Relaxed structures from a DFT study of AlCl3 adsorbed on Rh(111)

They can include metastable forms and reference structures, such as a clean host or a free molecule. Learned potentials proposed many of the starting structures, and made any amorphous part.

A slab (AlCl3Rh64), relaxed in rev-vdW-DF2 with the first 32 atoms held:
68
Lattice="10.7803 0 0 -5.3901 9.336 0 0 0 22.5" pbc="T T F"
Rh 0 1.556 6
Rh 2.695 1.556 6
Rh 5.39 1.556 6
Rh 8.085 1.556 6
Rh -1.347 3.89 6
Rh 1.347 3.89 6
Rh 4.043 3.89 6
Rh 6.738 3.89 6
Rh -2.695 6.224 6
Rh 0 6.224 6
Rh 2.695 6.224 6
Rh 5.39 6.224 6
Rh -4.043 8.558 6
Rh -1.348 8.558 6
Rh 1.348 8.558 6
Rh 4.043 8.558 6
Rh 1.347 0.778 8.2
Rh 4.043 0.778 8.2
Rh 6.738 0.778 8.2
Rh 9.433 0.778 8.2
Rh 0 3.112 8.2
Rh 2.695 3.112 8.2
Rh 5.39 3.112 8.2
Rh 8.085 3.112 8.2
Rh -1.347 5.446 8.2
Rh 1.347 5.446 8.2
Rh 4.043 5.446 8.2
Rh 6.738 5.446 8.2
Rh -2.695 7.78 8.2
Rh 0 7.78 8.2
Rh 2.695 7.78 8.2
Rh 5.39 7.78 8.2
Rh 2.694 0.001 10.356
Rh 10.771 0 10.357
Rh 1.343 2.342 10.357
Rh 4.038 2.338 10.358
Rh 6.733 2.335 10.356
Rh 9.426 2.338 10.358
Rh 0 4.678 10.367
Rh 2.683 4.679 10.368
Rh 5.382 4.673 10.355
Rh 8.082 4.672 10.356
Rh -1.344 7.007 10.366
Rh 1.341 7.006 10.445
Rh 4.027 7.007 10.368
Rh 6.732 7.004 10.358
Rh -0.002 9.33 10.367
Rh 2.687 9.331 10.368
Rh -0.003 1.558 12.524
Rh 2.681 1.56 12.522
Rh 5.37 1.581 12.516
Rh 8.089 1.58 12.517
Rh -1.367 3.875 12.517
Rh 1.34 3.868 12.517
Rh 4.045 3.871 12.517
Rh 6.73 3.895 12.522
Rh -2.727 6.229 12.516
Rh 5.408 6.231 12.517
Rh -4.053 8.568 12.522
Rh -1.383 8.579 12.52
Rh 4.058 8.575 12.517
Rh -0.073 6.194 12.622
Rh 2.758 6.187 12.629
Rh 1.337 8.636 12.622
Al 1.335 7.008 14.572
Cl -0.48 5.964 15.202
Cl 3.149 5.964 15.204
Cl 1.335 9.104 15.197

A slab (AlCl3Rh64), relaxed in rev-vdW-DF2 with the first 32 atoms held:
68
Lattice="10.7803 0 0 -5.3901 9.336 0 0 0 22.5" pbc="T T F"
Rh 0 1.556 6
Rh 2.695 1.556 6
Rh 5.39 1.556 6
Rh 8.085 1.556 6
Rh -1.347 3.89 6
Rh 1.347 3.89 6
Rh 4.043 3.89 6
Rh 6.738 3.89 6
Rh -2.695 6.224 6
Rh 0 6.224 6
Rh 2.695 6.224 6
Rh 5.39 6.224 6
Rh -4.043 8.558 6
Rh -1.348 8.558 6
Rh 1.348 8.558 6
Rh 4.043 8.558 6
Rh 1.347 0.778 8.2
Rh 4.043 0.778 8.2
Rh 6.738 0.778 8.2
Rh 9.433 0.778 8.2
Rh 0 3.112 8.2
Rh 2.695 3.112 8.2
Rh 5.39 3.112 8.2
Rh 8.085 3.112 8.2
Rh -1.347 5.446 8.2
Rh 1.347 5.446 8.2
Rh 4.043 5.446 8.2
Rh 6.738 5.446 8.2
Rh -2.695 7.78 8.2
Rh 0 7.78 8.2
Rh 2.695 7.78 8.2
Rh 5.39 7.78 8.2
Rh 5.379 0 10.364
Rh 8.085 0 10.363
Rh 1.341 2.334 10.36
Rh 4.035 2.338 10.361
Rh 6.732 2.344 10.364
Rh 9.429 2.337 10.365
Rh -0.009 4.673 10.361
Rh 2.692 4.674 10.36
Rh 5.389 4.682 10.376
Rh 8.074 4.67 10.351
Rh -1.355 7.011 10.351
Rh 1.343 7.003 10.365
Rh 4.048 7.005 10.38
Rh 6.726 7.009 10.421
Rh -2.707 9.33 10.376
Rh 5.391 9.33 10.38
Rh -0.022 1.583 12.523
Rh 2.697 1.579 12.519
Rh 5.386 1.559 12.526
Rh 8.07 1.565 12.527
Rh -1.357 3.9 12.53
Rh 1.335 3.897 12.524
Rh 4.024 3.878 12.519
Rh 6.743 3.877 12.527
Rh -2.674 6.212 12.544
Rh -0.013 6.228 12.531
Rh 2.661 6.23 12.523
Rh -1.333 8.56 12.528
Rh 1.333 8.567 12.527
Rh 4.001 8.582 12.527
Rh 5.351 6.209 12.62
Rh -4.049 8.6 12.62
Al -3.585 6.748 14.747
Cl 5.1 5.959 15.04
Cl -3.964 8.955 15.039
Cl -2.323 6.03 16.288

A slab (AlCl3Rh64), relaxed in rev-vdW-DF2 with the first 32 atoms held:
68
Lattice="10.7803 0 0 -5.3901 9.336 0 0 0 22.5" pbc="T T F"
Rh 0 1.556 6
Rh 2.695 1.556 6
Rh 5.39 1.556 6
Rh 8.085 1.556 6
Rh -1.347 3.89 6
Rh 1.347 3.89 6
Rh 4.043 3.89 6
Rh 6.738 3.89 6
Rh -2.695 6.224 6
Rh 0 6.224 6
Rh 2.695 6.224 6
Rh 5.39 6.224 6
Rh -4.043 8.558 6
Rh -1.348 8.558 6
Rh 1.348 8.558 6
Rh 4.043 8.558 6
Rh 1.347 0.778 8.2
Rh 4.043 0.778 8.2
Rh 6.738 0.778 8.2
Rh 9.433 0.778 8.2
Rh 0 3.112 8.2
Rh 2.695 3.112 8.2
Rh 5.39 3.112 8.2
Rh 8.085 3.112 8.2
Rh -1.347 5.446 8.2
Rh 1.347 5.446 8.2
Rh 4.043 5.446 8.2
Rh 6.738 5.446 8.2
Rh -2.695 7.78 8.2
Rh 0 7.78 8.2
Rh 2.695 7.78 8.2
Rh 5.39 7.78 8.2
Rh 4.038 6.999 10.345
Rh -0.009 0.016 10.383
Rh 2.684 0.005 10.363
Rh 5.39 0.004 10.363
Rh 8.084 0.016 10.386
Rh 1.337 2.336 10.373
Rh 4.037 2.337 10.363
Rh 6.737 2.336 10.37
Rh 9.427 2.322 10.416
Rh -0.008 4.667 10.36
Rh 2.688 4.675 10.365
Rh 5.388 4.674 10.364
Rh 8.084 4.665 10.36
Rh -1.354 7.007 10.361
Rh 1.346 7.013 10.364
Rh 6.728 7.013 10.362
Rh 2.709 1.564 12.52
Rh 5.357 1.564 12.521
Rh -1.357 3.929 12.525
Rh 1.349 3.915 12.52
Rh 4.033 3.904 12.528
Rh 6.719 3.92 12.522
Rh -2.702 6.233 12.523
Rh -0.01 6.233 12.526
Rh 2.69 6.233 12.531
Rh 5.378 6.234 12.528
Rh -4.038 8.542 12.535
Rh 1.328 8.546 12.533
Rh 4.037 8.541 12.536
Rh -1.354 8.559 12.527
Rh 0.028 1.571 12.617
Rh 8.039 1.576 12.622
Al 9.384 0.192 14.764
Cl 0.333 1.613 15.043
Cl 7.671 1.636 15.038
Cl 3.974 8.09 16.318

A slab (AlCl3Rh64), relaxed in rev-vdW-DF2 with the first 32 atoms held:
68
Lattice="10.7803 0 0 -5.3901 9.336 0 0 0 22.5" pbc="T T F"
Rh 0 1.556 6
Rh 2.695 1.556 6
Rh 5.39 1.556 6
Rh 8.085 1.556 6
Rh -1.347 3.89 6
Rh 1.347 3.89 6
Rh 4.043 3.89 6
Rh 6.738 3.89 6
Rh -2.695 6.224 6
Rh 0 6.224 6
Rh 2.695 6.224 6
Rh 5.39 6.224 6
Rh -4.043 8.558 6
Rh -1.348 8.558 6
Rh 1.348 8.558 6
Rh 4.043 8.558 6
Rh 1.347 0.778 8.2
Rh 4.043 0.778 8.2
Rh 6.738 0.778 8.2
Rh 9.433 0.778 8.2
Rh 0 3.112 8.2
Rh 2.695 3.112 8.2
Rh 5.39 3.112 8.2
Rh 8.085 3.112 8.2
Rh -1.347 5.446 8.2
Rh 1.347 5.446 8.2
Rh 4.043 5.446 8.2
Rh 6.738 5.446 8.2
Rh -2.695 7.78 8.2
Rh 0 7.78 8.2
Rh 2.695 7.78 8.2
Rh 5.39 7.78 8.2
Rh -0.002 0.005 10.356
Rh 8.078 0.004 10.357
Rh 1.338 2.344 10.358
Rh 4.036 2.338 10.356
Rh 6.734 2.342 10.358
Rh 9.427 2.333 10.351
Rh -2.69 4.679 10.41
Rh -0.018 4.679 10.41
Rh 2.682 4.672 10.358
Rh 5.392 4.67 10.357
Rh -1.354 6.992 10.411
Rh 1.345 7.007 10.351
Rh 4.037 7.002 10.356
Rh 6.729 7.007 10.351
Rh -2.696 9.334 10.357
Rh -0.009 9.335 10.358
Rh 0.002 1.544 12.514
Rh 8.067 1.546 12.514
Rh 2.691 1.563 12.523
Rh 5.376 1.564 12.524
Rh 1.369 3.877 12.529
Rh 4.035 3.89 12.523
Rh 6.699 3.878 12.526
Rh 2.707 6.228 12.514
Rh 5.36 6.226 12.514
Rh -4.059 8.583 12.514
Rh -1.356 8.598 12.526
Rh 1.348 8.579 12.514
Rh 4.033 8.563 12.521
Rh -1.351 3.839 12.615
Rh -2.759 6.261 12.629
Rh 0.043 6.252 12.616
Al -1.362 5.45 14.597
Cl -1.364 3.358 15.218
Cl -3.177 6.506 15.205
Cl 0.45 6.507 15.205

A slab (AlCl3Rh64), relaxed in rev-vdW-DF2 with the first 32 atoms held:
68
Lattice="10.7803 0 0 -5.3901 9.336 0 0 0 22.5" pbc="T T F"
Rh 0 1.556 6
Rh 2.695 1.556 6
Rh 5.39 1.556 6
Rh 8.085 1.556 6
Rh -1.347 3.89 6
Rh 1.347 3.89 6
Rh 4.043 3.89 6
Rh 6.738 3.89 6
Rh -2.695 6.224 6
Rh 0 6.224 6
Rh 2.695 6.224 6
Rh 5.39 6.224 6
Rh -4.043 8.558 6
Rh -1.348 8.558 6
Rh 1.348 8.558 6
Rh 4.043 8.558 6
Rh 1.347 0.778 8.2
Rh 4.043 0.778 8.2
Rh 6.738 0.778 8.2
Rh 9.433 0.778 8.2
Rh 0 3.112 8.2
Rh 2.695 3.112 8.2
Rh 5.39 3.112 8.2
Rh 8.085 3.112 8.2
Rh -1.347 5.446 8.2
Rh 1.347 5.446 8.2
Rh 4.043 5.446 8.2
Rh 6.738 5.446 8.2
Rh -2.695 7.78 8.2
Rh 0 7.78 8.2
Rh 2.695 7.78 8.2
Rh 5.39 7.78 8.2
Rh 8.093 0.009 10.337
Rh 2.687 0.002 10.354
Rh 1.346 2.34 10.364
Rh 4.042 2.329 10.366
Rh 6.729 2.33 10.363
Rh 9.427 2.339 10.363
Rh -2.697 4.69 10.389
Rh -0.003 4.683 10.382
Rh 2.689 4.674 10.364
Rh 5.386 4.672 10.361
Rh -4.041 7.006 10.361
Rh -1.347 7.003 10.391
Rh 1.334 7.002 10.374
Rh 4.034 7.003 10.36
Rh -5.378 9.33 10.383
Rh -0.03 9.32 10.408
Rh -0.017 1.572 12.528
Rh 2.688 1.593 12.525
Rh 8.084 1.561 12.528
Rh -1.354 3.878 12.523
Rh 1.35 3.878 12.524
Rh 4.043 3.886 12.528
Rh 6.727 3.877 12.526
Rh 2.709 6.226 12.529
Rh 5.351 6.207 12.519
Rh 1.399 8.577 12.518
Rh 4.029 8.569 12.523
Rh 5.392 1.574 12.556
Rh -2.726 6.173 12.564
Rh 0.031 6.196 12.624
Rh -4.107 8.592 12.55
Rh -1.346 8.593 12.637
Cl -2.85 7.781 14.409
Al 0.24 8.447 14.606
Cl 0.187 6.248 15.098
Cl 5.544 0.271 16.362
